Relaxed surfaces of PbY2Si2Se8 (Cc)

Miller indices refer to the conventional cell with roughly a = 15.7 Å, b = 9.2 Å, c = 10.4 Å, beta = 118.7°. A slab's termination, or an adsorbate's site, needn't be the most stable one. Unless it was free, the lattice is the bulk crystal's, which may come from another functional.

A (010) slab (6 Pb, 48 Se, 12 Si and 12 Y atoms), relaxed in r2SCAN+rVV10 with the first 28 atoms held:
78
Lattice="10.399 0 0 2.6624 13.6783 0 0 0 29.2225" pbc="T T F"
Se 1.288 3.309 12.209
Se 6.487 3.309 12.332
Se 9.103 5.467 12.756
Y 4.157 11.404 12.854
Pb 6.487 6.867 12.973
Se 7.367 0.078 13.107
Y 9.107 2.434 13.204
Se 8.733 9.189 13.5
Se 11.826 10.494 13.638
Se 6.849 12.265 13.878
Se 0.323 0.051 14.438
Si 11.418 12.589 14.439
Se 3.73 2.363 14.529
Si 5.774 3.358 14.476
Se 5.061 9.203 14.693
Si 7.105 10.198 14.747
Si 10.087 5.749 14.784
Se 1.655 6.89 14.784
Se 5.518 5.426 15.345
Se 10.495 3.654 15.584
Se 7.402 2.349 15.722
Y 10.439 9.273 16.019
Se 8.698 6.917 16.115
Pb 5.156 0.028 16.249
Y 2.826 4.565 16.369
Se 10.435 12.306 16.466
Se 7.819 10.148 16.891
Se 2.619 10.148 17.014
Se 2.564 10.417 7.736
Se 3.796 6.963 7.832
Se 5.853 11.994 7.826
Se 2.249 2.544 8.646
Pb 3.318 13.361 8.551
Se 5.666 3.704 8.755
Y 4.979 9.324 8.818
Se 10.453 5.352 9.171
Si 4.936 5.802 9.324
Se 6.812 7.133 9.785
Si 12.187 10.194 9.828
Si 6.475 12.486 9.934
Si 0.645 3.305 10.015
Se 10.193 9.175 10.044
Se 5.654 0.061 10.145
Y 7.931 4.588 10.111
Se 9.121 2.045 10.203
Se 12.042 12.25 10.737
Se 6.646 10.456 10.949
Y 3.893 2.476 10.975
Se 3.395 9.11 11.127
Se 4.855 13.619 11.103
Se 3.897 5.423 11.341
Pb 11.66 6.782 11.45
Y 9.374 11.401 11.689
Y 8.043 4.562 17.533
Pb 12.991 13.621 17.772
Se 5.228 12.262 17.882
Se 2.064 2.271 18.095
Se 3.524 6.78 18.12
Y 5.224 9.315 18.248
Se 5.314 3.617 18.274
Se 10.711 5.411 18.486
Se 10.452 8.884 19.02
Se 6.986 6.901 19.077
Y 9.263 11.427 19.112
Se 8.861 2.335 19.178
Si 1.977 10.144 19.208
Si 5.144 5.647 19.289
Se 5.481 0.293 19.438
Si 10.856 3.355 19.395
Si 6.267 12.641 19.898
Se 11.784 12.191 20.052
Y 3.648 2.485 20.404
Se 6.997 10.543 20.467
Se 3.58 9.383 20.577
Pb 1.987 6.522 20.671
Se 2.465 0.124 21.391
Se 4.521 5.154 21.397
Se 1.233 3.578 21.486

A (100) slab (4 Pb, 32 Se, 8 Si and 8 Y atoms), relaxed in r2SCAN+rVV10 with the first 24 atoms held:
52
Lattice="9.3636 0 0 0 10.399 0 0 0 26.7069" pbc="T T F"
Se 6.289 4.187 10.726
Se 3.075 9.386 10.726
Se 0.486 2.573 10.768
Se 8.878 7.772 10.768
Si 2.513 3.556 11.05
Si 6.85 8.755 11.05
Se 6.85 0.323 12.191
Se 3.845 2.167 12.218
Pb 8.661 5.156 12.168
Se 2.514 5.523 12.191
Se 5.519 7.367 12.218
Pb 0.703 10.355 12.168
Se 1.23 2.202 14.489
Se 6.94 3.73 14.503
Se 8.134 7.402 14.489
Se 2.423 8.929 14.503
Y 3.749 3.908 14.573
Y 5.615 9.107 14.573
Se 4.62 1.288 15.449
Se 4.743 6.487 15.449
Si 2.476 0.574 15.498
Si 6.887 5.774 15.498
Se 7.996 0.096 15.794
Se 1.368 5.296 15.794
Se 3.334 0.837 7.555
Se 6.029 6.037 7.555
Se 7.13 2.254 7.743
Se 2.234 7.454 7.743
Y 0.905 2.424 8.075
Y 8.458 7.624 8.075
Se 9.294 5.022 8.307
Se 0.07 10.222 8.307
Si 7.117 4.338 8.588
Si 2.247 9.538 8.588
Se 3.329 3.915 8.933
Se 6.035 9.114 8.933
Y 5.183 1.46 9.821
Y 4.181 6.66 9.821
Y 8.922 2.826 16.815
Y 0.442 8.025 16.815
Se 1.532 0.437 17.565
Se 4.262 4.022 17.598
Se 7.832 5.636 17.565
Se 5.102 9.221 17.598
Si 2.27 5.117 17.901
Si 7.094 10.316 17.901
Se 6.997 1.985 18.721
Se 2.366 7.184 18.721
Pb 3.4 1.912 19.165
Se 1.063 3.684 19.201
Pb 5.964 7.111 19.165
Se 8.301 8.884 19.201

A (31-1) slab (6 Pb, 48 Se, 12 Si and 12 Y atoms), relaxed in r2SCAN+rVV10 with the first 29 atoms held:
78
Lattice="10.5519 0 0 -2.2815 13.8062 0 0 0 28.9016" pbc="T T F"
Se 1.209 4.966 12.006
Se 3.802 2.477 12.109
Se 9.155 2.685 12.221
Se 6.456 4.663 12.53
Y 9.082 5.857 13.041
Y 6.449 1.669 13.073
Pb 1.201 10.713 13.109
Se 5.89 13.142 13.085
Se 7.151 8.126 13.171
Se 4.329 9.896 13.615
Se -1.833 11.351 13.769
Se 1.31 1.416 14.366
Si 9.905 2.574 14.371
Se 0.016 8.059 14.535
Si 8.611 9.218 14.54
Si 4.529 12 14.482
Si 5.55 4.894 14.615
Se 3.663 6.158 14.737
Se 2.595 13.184 14.657
Se -0.159 4.604 15.212
Se 5.008 2.813 15.31
Se 8.214 1.66 15.58
Se 7.116 5.935 15.861
Y 5.347 8.365 15.896
Pb 7.911 13.041 16.081
Y 2.403 3.651 16.27
Se 5.325 11.735 16.578
Se 7.918 9.246 16.68
Se 2.719 9.454 16.792
Se 2.828 10.048 7.721
Se -0.237 11.63 7.846
Se 1.506 6.348 8.311
Se 3.065 1.4 8.602
Pb 7.7 3.86 8.806
Y 0.486 8.858 8.833
Se 0.02 3.097 8.993
Y 2.145 12.763 8.963
Se 4.797 4.591 9.077
Si 3.715 9.67 9.772
Si 4.508 2.52 9.939
Si 0.366 5.174 9.863
Si -1.075 11.896 9.928
Se 6.509 1.382 10.016
Se 5.575 8.455 9.977
Se 8.857 6.214 10.147
Se 7.723 13.23 10.234
Se 4.197 11.751 10.503
Se -1.523 9.764 10.564
Se 2.047 8.747 11.102
Y 1.194 1.683 11.209
Se 0.56 12.853 11.273
Pb 3.997 6.16 11.382
Y 6.567 10.676 11.714
Se 0.056 11.393 17.544
Pb 7.614 3.688 17.634
Y 2.69 12.603 17.653
Se 3.063 1.101 17.793
Se 1.779 5.982 17.916
Y 0.038 8.422 17.979
Se 0.069 2.785 18.075
Se 4.672 4.294 18.289
Se 6.501 0.947 18.825
Se 5.27 8.017 18.821
Y 6.548 10.576 18.935
Se 8.942 6.202 19
Si 3.344 9.274 19.011
Si 4.65 2.169 19.124
Si 0.166 4.845 19.086
Se 7.768 13.143 19.274
Si -0.922 11.778 19.599
Se 3.982 11.295 19.887
Y 1.536 1.49 20.165
Se 8.869 9.707 20.202
Se 1.7 8.546 20.32
Pb 3.296 5.512 20.518
Se 0.399 12.85 21.012
Se 0.782 4.221 21.181
Se 3.983 2.439 21.252

A (11-1) slab (4 Pb, 32 Se, 8 Si and 8 Y atoms), relaxed in r2SCAN+rVV10 with the first 24 atoms held:
52
Lattice="9.1464 0 0 0.0446 10.5518 0 0 0 27.3268" pbc="T T F"
Se 4.459 1.405 10.918
Se 1.139 3.272 11.096
Se 7.619 7.22 11.116
Si 8.205 2.374 11.389
Se 1.693 8.574 11.384
Si 3.792 7.77 11.588
Y 0.674 5.9 12.305
Se 6.995 3.946 12.466
Se 8.111 0.488 12.656
Pb 2.195 0.606 12.676
Se 5.228 9.124 12.688
Se 3.644 5.837 12.777
Se 0.602 3.969 14.577
Se 8.398 7.391 14.55
Se 3.98 2.268 14.805
Y 7.024 2.176 14.896
Y 5.301 7.402 15.02
Se 2.802 9.177 15.084
Si 8.419 5.435 15.709
Se 6.277 4.751 15.799
Si 4 0.311 15.963
Se 6.194 10.104 16.011
Se 3.092 5.97 16.229
Se 0.199 1.149 16.359
Se 4.711 10.305 7.683
Se 3.485 3.458 7.779
Se 7.401 5.146 7.883
Se 8.453 8.836 8.009
Y 0.611 3.478 8.402
Y 2.254 8.778 8.594
Se 1.403 0.801 8.714
Si 3.598 1.419 8.757
Si 8.404 6.825 9.012
Se 1.442 6.083 9.086
Se 7.399 1.934 9.28
Se 4.633 7.471 9.481
Pb 5.369 4.398 10.012
Y 6.459 9.795 10.116
Y 2.118 3.373 17.213
Pb 1.085 8.528 17.425
Se 0.134 5.517 17.828
Se 6.117 7.19 17.97
Se 3.183 0.747 18.05
Se 6.43 2.102 18.245
Si 4.01 6.329 18.303
Si 8.513 1.208 18.504
Y 5.512 9.784 18.765
Se 3.894 4.348 19.304
Se 3.122 8.076 19.475
Se 8.258 9.744 19.506
Pb 7.338 4.372 19.594
Se 0.632 2.595 19.741
